Relaxed surfaces of HgGa4As4Se (Cm)

Miller indices refer to the conventional cell with roughly a = 13.4 Å, b = 4.0 Å, c = 9.9 Å, beta = 119.1°. A slab's termination, or an adsorbate's site, needn't be the most stable one. Unless it was free, the lattice is the bulk crystal's, which may come from another functional.

A (010) slab (24 As, 24 Ga, 6 Hg and 6 Se atoms), relaxed in r2SCAN+rVV10:
60
Lattice="9.9035 0 0 3.397 11.6807 0 0 0 24.1179" pbc="T T F"
Se 7.753 7.279 6.739
As 4.31 8.954 6.736
As 10.447 11.619 6.69
As 4.09 2.378 6.811
As 10.691 4.699 6.771
Hg 12.91 11.127 7.093
Ga 6.404 2.097 7.475
Ga 3.093 4.465 7.511
Ga 9.976 6.854 7.55
Ga 6.517 9.198 7.543
Hg 6.623 5.782 8.807
Se 0.973 1.342 8.882
Ga 3.4 1.372 8.942
Ga 10.055 3.634 8.907
Ga 3.488 8.274 8.946
Ga 9.957 10.696 8.899
As 7.629 3.451 9.049
As 4.091 5.937 9.116
As 10.913 8.416 9.102
As 7.513 10.683 9.133
As 7.311 0.087 10.975
As 4.208 2.486 11.006
As 10.775 4.804 10.969
Se 7.684 7.256 10.998
As 4.337 9.276 11.026
Hg 13.265 11.648 11.044
Ga 6.674 2.419 11.081
Ga 3.326 4.774 11.136
Ga 10.126 7.183 11.094
Ga 6.737 9.514 11.147
Ga 3.475 1.342 13.024
Ga 9.991 3.674 12.971
Ga 3.42 8.26 13.037
Ga 9.976 10.614 12.982
Se 1.034 1.416 13.12
As 7.59 3.435 13.092
Hg 6.614 5.807 13.074
As 4.058 5.927 13.143
As 10.858 8.326 13.112
As 7.521 10.644 13.149
As 7.345 0.097 15.002
As 4.262 2.576 15.016
As 10.766 4.843 14.985
As 4.376 9.291 15.069
Ga 6.741 2.434 15.172
Ga 3.306 4.855 15.219
Se 7.623 7.182 15.236
Ga 10.05 7.212 15.176
Ga 6.801 9.474 15.211
Hg 13.273 11.622 15.311
Ga 3.326 1.013 16.568
Ga 9.77 3.358 16.575
Ga 3.15 7.937 16.643
Ga 9.743 10.306 16.607
Hg 6.26 5.287 17.025
As 10.74 8.218 17.307
As 7.438 10.539 17.347
Se 1.103 1.438 17.379
As 7.563 3.113 17.382
As 3.797 5.779 17.428

A (30-2) slab (24 As, 24 Ga, 6 Hg and 6 Se atoms), relaxed in r2SCAN+rVV10 with the first 20 atoms held:
60
Lattice="3.9912 0 0 0 28.7151 0 0 0 24.4976" pbc="T T F"
As 0 7.147 11.136
As 0 13.018 11.099
Ga 1.996 14.384 11.139
Ga 1.996 2.877 11.249
Ga 1.996 8.533 11.171
Se 0 18.416 11.241
Hg 1.996 20.273 11.229
As 0 24.303 11.2
Ga 1.996 25.693 11.257
As 0 1.506 11.385
As 1.996 4.4 13.113
As 1.996 27.244 13.15
Ga 0 5.765 13.153
Hg 0 11.655 13.243
As 1.996 15.685 13.214
Ga 0 28.63 13.186
Se 1.996 9.797 13.255
Ga 0 17.075 13.272
Ga 0 22.973 13.263
As 1.996 21.603 13.399
As 0 1.42 6.598
As 0 12.707 6.927
As 0 24.324 6.901
Se 0 6.665 6.966
As 0 18.53 7.059
Ga 1.996 2.55 7.395
Ga 1.996 13.897 7.597
Hg 1.996 8.244 7.68
Ga 1.996 19.72 7.699
Ga 1.996 25.435 7.652
Hg 0 0.487 9.019
As 1.996 21.669 9.048
Ga 0 23.062 9.034
Ga 0 11.56 9.125
As 1.996 15.778 9.133
Ga 0 17.17 9.079
As 1.996 4.205 9.199
Ga 0 5.622 9.152
As 1.996 10.153 9.326
Se 1.996 27.165 9.285
As 0 18.655 15.137
Se 0 1.293 15.221
As 0 7.06 15.235
As 0 24.511 15.163
Ga 1.996 20.054 15.301
Ga 1.996 25.908 15.257
Ga 1.996 8.459 15.351
As 0 13.038 15.442
Ga 1.996 14.435 15.392
Hg 1.996 3.339 15.458
Ga 0 11.042 16.729
Ga 0 16.901 16.801
Hg 0 22.609 16.817
Ga 0 28.204 16.774
Ga 0 5.393 17.034
As 1.996 9.838 17.358
As 1.996 15.747 17.497
Se 1.996 21.014 17.524
As 1.996 27.048 17.457
As 1.996 4.294 17.875

A (510) slab (24 As, 24 Ga, 6 Hg and 6 Se atoms), relaxed in r2SCAN+rVV10 with the first 20 atoms held:
60
Lattice="9.9035 0 0 -3.2532 11.5615 0 0 0 24.5173" pbc="T T F"
Se 4.243 4.625 11.102
Ga 6.675 4.579 11.18
As 7.437 6.89 11.183
Ga 3.283 9.201 11.185
As 4.06 11.503 11.202
Ga 6.505 11.479 11.244
As 0.616 2.213 11.273
Ga -0.015 6.83 11.285
Hg 3.154 2.143 11.392
As 0.893 9.076 11.399
Se 4.243 8.069 13.118
Ga 6.536 1.084 13.201
As 7.313 3.386 13.218
Ga 6.675 8.024 13.196
As -2.466 10.334 13.199
Ga -0.146 3.362 13.26
As 0.616 5.657 13.289
Ga -0.015 10.275 13.301
As 4.146 0.959 13.415
Hg 3.154 5.587 13.408
Se 1.006 9.214 6.74
As 7.35 0.147 6.944
As 3.973 4.691 6.943
As 7.062 7.101 6.885
As 0.741 2.356 7.073
Ga 6.279 4.952 7.603
Hg -0.414 6.897 7.588
Ga 3.171 9.569 7.563
Ga 9.65 0.243 7.693
Ga 3.051 2.61 7.697
Se 4.223 1.062 9.087
Ga 6.677 1.135 9.094
Ga 3.297 5.726 9.062
Ga 6.535 8 9.119
Hg 0.052 9.97 9.115
Ga 0.007 3.369 9.199
As 7.441 3.463 9.151
As 4.078 8.04 9.205
As -2.531 10.292 9.258
As 0.9 5.629 9.366
As 0.802 2.162 15.19
As 7.339 6.825 15.231
Se 4.237 11.473 15.152
Ga 6.56 4.519 15.268
As 0.678 9.082 15.319
Ga 6.679 11.392 15.294
Ga 3.255 2.065 15.437
Ga -0.1 6.771 15.355
As 4.159 4.345 15.456
Hg 3.233 8.952 15.71
Ga -0.075 3.729 16.765
Ga 6.272 8.218 16.89
Ga -0.424 10.526 16.895
Hg 6.069 1.235 16.99
Ga 3.115 5.901 16.951
Se 7.505 3.562 17.329
As 0.738 5.833 17.503
As -2.767 10.403 17.481
As 3.65 1.09 17.681
As 4.141 7.865 17.894

A (510) slab (36 As, 36 Ga, 9 Hg and 9 Se atoms), relaxed in r2SCAN+rVV10 with the first 30 atoms held:
90
Lattice="9.9035 0 0 -3.2532 11.5615 0 0 0 30.5657" pbc="T T F"
Se 4.243 8.069 13.118
Ga 6.536 1.084 13.201
As 7.313 3.386 13.218
Ga 6.675 8.024 13.196
As -2.466 10.334 13.199
Ga -0.146 3.362 13.26
As 0.616 5.657 13.289
Ga -0.015 10.275 13.301
As 4.146 0.959 13.415
Hg 3.154 5.587 13.408
Se 4.243 11.514 15.135
As 0.787 2.217 15.215
Ga 6.536 4.528 15.217
As 7.313 6.831 15.234
Ga 6.675 11.468 15.212
Ga 3.238 2.158 15.317
Ga -0.146 6.806 15.276
As 0.616 9.102 15.305
As 4.146 4.403 15.431
Hg 3.154 9.032 15.425
Ga 0.025 3.351 17.228
Se 7.496 3.397 17.151
As 0.787 5.662 17.231
Ga 6.536 7.973 17.234
As 3.869 0.985 17.322
Ga 3.238 5.602 17.333
As -2.59 10.275 17.25
Ga -0.146 10.251 17.293
Hg 6.407 0.915 17.441
As 4.146 7.848 17.447
Se 1.003 9.226 6.701
As 7.043 7.118 6.847
As 7.334 0.169 6.918
As 3.952 4.715 6.903
As 0.727 2.376 7.031
Ga 3.158 9.593 7.549
Ga 6.254 4.973 7.578
Hg -0.439 6.918 7.57
Ga 9.632 0.271 7.669
Ga 3.034 2.636 7.671
Ga 3.284 5.751 9.024
Se 4.202 1.091 9.068
Ga 6.656 1.165 9.063
Ga -0.029 3.407 9.137
As 7.409 3.496 9.139
Ga 6.505 8.03 9.071
Hg 0.054 9.996 9.064
As 4.055 8.066 9.2
As -2.531 10.306 9.214
As 0.886 5.652 9.339
Se 4.212 4.646 11.059
As 7.421 6.925 11.132
As 0.568 2.242 11.208
Ga 6.65 4.609 11.186
Ga 3.27 9.217 11.199
As 4.06 11.532 11.158
Ga 6.529 11.471 11.212
Ga -0.021 6.825 11.277
Hg 3.106 2.134 11.396
As 0.867 9.093 11.355
Ga -0.005 6.803 19.23
As 0.654 2.16 19.308
Ga 3.107 2.152 19.292
Se 7.464 6.916 19.271
As 0.785 9.116 19.28
Ga 6.514 11.409 19.254
As 3.849 4.462 19.383
Ga 3.258 9.048 19.363
Hg 6.408 4.39 19.468
As 4.12 11.318 19.525
As 4.032 0.954 21.244
Se -2.434 10.256 21.224
Ga -0.103 3.307 21.347
As 0.665 5.617 21.283
As 3.903 7.878 21.413
Ga 0.009 10.182 21.363
Ga 6.476 0.864 21.538
As 7.396 3.137 21.52
Ga 3.126 5.568 21.45
Hg 6.426 7.783 21.922
Ga 3.158 2.515 22.829
Ga 6.357 4.684 23.03
Ga -0.39 7.002 22.958
Ga 2.796 9.329 22.979
Hg 9.303 0.03 23.058
Se 0.838 2.355 23.41
As 3.979 4.612 23.583
As 0.453 9.195 23.555
As 3.634 11.446 23.773
As 7.411 6.617 24.015

A (30-2) slab (36 As, 36 Ga, 9 Hg and 9 Se atoms), relaxed in r2SCAN+rVV10 with the first 30 atoms held:
90
Lattice="3.9912 0 0 0 28.7151 0 0 0 30.5404" pbc="T T F"
As 1.996 4.4 13.113
As 1.996 27.244 13.15
Ga 0 5.765 13.153
Hg 0 11.655 13.243
As 1.996 15.685 13.214
Ga 0 28.63 13.186
Se 1.996 9.797 13.255
Ga 0 17.075 13.272
Ga 0 22.973 13.263
As 1.996 21.603 13.399
As 0 24.496 15.127
As 0 7.066 15.229
As 0 18.625 15.164
Ga 1.996 20.011 15.2
Ga 1.996 25.862 15.167
Se 0 1.179 15.269
Hg 1.996 3.036 15.258
Ga 1.996 8.456 15.286
Ga 1.996 14.355 15.277
As 0 12.984 15.413
As 1.996 15.878 17.141
As 1.996 10.007 17.178
Ga 0 11.393 17.214
Ga 0 17.244 17.181
As 1.996 27.163 17.243
Ga 0 5.736 17.292
Se 1.996 21.276 17.284
Hg 0 23.133 17.272
Ga 0 28.553 17.3
As 1.996 4.366 17.428
As 0 1.414 6.559
Se 0 6.637 6.927
As 0 12.682 6.871
As 0 24.325 6.869
As 0 18.494 7.042
Ga 1.996 2.539 7.368
Ga 1.996 13.862 7.567
Ga 1.996 25.433 7.624
Hg 1.996 8.207 7.657
Ga 1.996 19.685 7.68
Hg 0 0.469 8.973
Ga 0 17.107 9.043
As 1.996 21.656 9.005
Ga 0 23.052 8.996
Ga 0 5.589 9.111
Ga 0 11.527 9.058
As 1.996 15.719 9.129
As 1.996 4.178 9.182
As 1.996 10.129 9.289
Se 1.996 27.168 9.255
As 0 7.122 11.085
As 0 12.951 11.05
Ga 1.996 8.539 11.153
Ga 1.996 14.338 11.157
Se 0 18.383 11.182
Hg 1.996 20.287 11.199
As 0 24.291 11.158
Ga 1.996 25.714 11.236
As 0 1.488 11.343
Ga 1.996 2.876 11.26
As 0 1.365 19.249
As 0 7.238 19.19
Ga 1.996 8.619 19.194
Ga 1.996 2.792 19.254
Se 0 12.635 19.33
Hg 1.996 14.553 19.334
As 0 18.509 19.317
Ga 1.996 19.912 19.294
Ga 1.996 25.834 19.319
As 0 24.438 19.484
As 1.996 21.491 21.173
As 1.996 27.35 21.234
Se 1.996 4.143 21.313
As 1.996 9.899 21.288
Ga 0 0.026 21.353
Ga 0 11.296 21.413
Ga 0 22.884 21.371
Hg 0 6.17 21.537
As 1.996 15.886 21.549
Ga 0 17.283 21.506
Ga 1.996 13.868 22.809
Ga 1.996 2.333 22.858
Ga 1.996 19.76 22.859
Hg 1.996 25.431 22.871
Ga 1.996 8.236 23.09
As 0 12.665 23.43
As 0 1.178 23.543
As 0 18.621 23.588
Se 0 23.841 23.594
As 0 7.149 23.945

A (010) slab (36 As, 36 Ga, 9 Hg and 9 Se atoms), relaxed in r2SCAN+rVV10 with the first 30 atoms held:
90
Lattice="9.9035 0 0 3.397 11.6807 0 0 0 30.1046" pbc="T T F"
Ga 3.422 1.268 13.057
Se 0.99 1.358 13.057
As 7.543 3.351 13.057
Ga 9.933 3.599 13.057
Hg 6.551 5.695 13.057
As 4.013 5.833 13.057
Ga 3.382 8.155 13.057
As 10.834 8.273 13.057
Ga 9.902 10.539 13.057
As 7.457 10.587 13.057
Ga 6.635 2.315 15.052
As 4.184 2.433 15.052
Ga 3.251 4.698 15.052
As 10.71 4.747 15.052
Ga 10.072 7.109 15.052
Se 7.64 7.199 15.052
As 4.29 9.191 15.052
Ga 6.68 9.439 15.052
Hg 13.201 11.535 15.052
As 10.663 11.673 15.052
Ga 3.422 1.268 17.048
Se 0.99 1.358 17.048
As 7.543 3.351 17.048
Ga 9.933 3.599 17.048
Hg 6.551 5.695 17.048
As 4.013 5.833 17.048
Ga 3.382 8.155 17.048
As 10.834 8.273 17.048
Ga 9.902 10.539 17.048
As 7.457 10.587 17.048
Se 7.696 7.185 6.716
As 4.252 8.865 6.723
As 10.389 11.527 6.7
As 4.027 2.28 6.802
As 10.616 4.599 6.783
Hg 12.856 11.039 7.07
Ga 6.341 2.01 7.459
Ga 3.028 4.371 7.481
Ga 9.916 6.766 7.535
Ga 6.466 9.111 7.505
Hg 6.567 5.694 8.798
Se 0.917 1.259 8.861
Ga 3.345 1.286 8.943
Ga 9.994 3.55 8.935
Ga 3.435 8.192 8.939
Ga 9.909 10.616 8.919
As 7.569 3.362 9.03
As 4.031 5.852 9.07
As 10.86 8.33 9.079
As 7.461 10.598 9.09
As 4.151 2.392 11.013
As 10.704 4.711 11.01
Se 7.633 7.169 10.972
As 4.277 9.181 11.027
Hg 13.2 11.555 10.99
As 10.643 11.67 11.015
Ga 6.617 2.325 11.05
Ga 3.259 4.673 11.071
Ga 10.074 7.096 11.064
Ga 6.673 9.421 11.081
Ga 3.259 4.673 19.034
Ga 10.074 7.096 19.041
Ga 6.673 9.421 19.024
Ga 6.617 2.325 19.054
As 4.151 2.392 19.091
As 10.704 4.711 19.095
Se 7.633 7.169 19.132
As 4.277 9.181 19.078
Hg 13.2 11.555 19.114
As 10.643 11.67 19.09
As 4.031 5.852 21.035
As 10.86 8.33 21.026
As 7.461 10.598 21.014
As 7.569 3.362 21.075
Se 0.917 1.259 21.243
Ga 3.345 1.286 21.162
Ga 9.994 3.55 21.17
Ga 3.435 8.192 21.165
Ga 9.909 10.616 21.185
Hg 6.567 5.694 21.306
Ga 6.341 2.01 22.645
Ga 3.028 4.371 22.624
Ga 9.916 6.766 22.57
Ga 6.466 9.111 22.6
Hg 12.856 11.039 23.035
As 4.027 2.28 23.303
As 10.616 4.599 23.322
Se 7.696 7.185 23.389
As 4.252 8.865 23.382
As 10.389 11.527 23.405
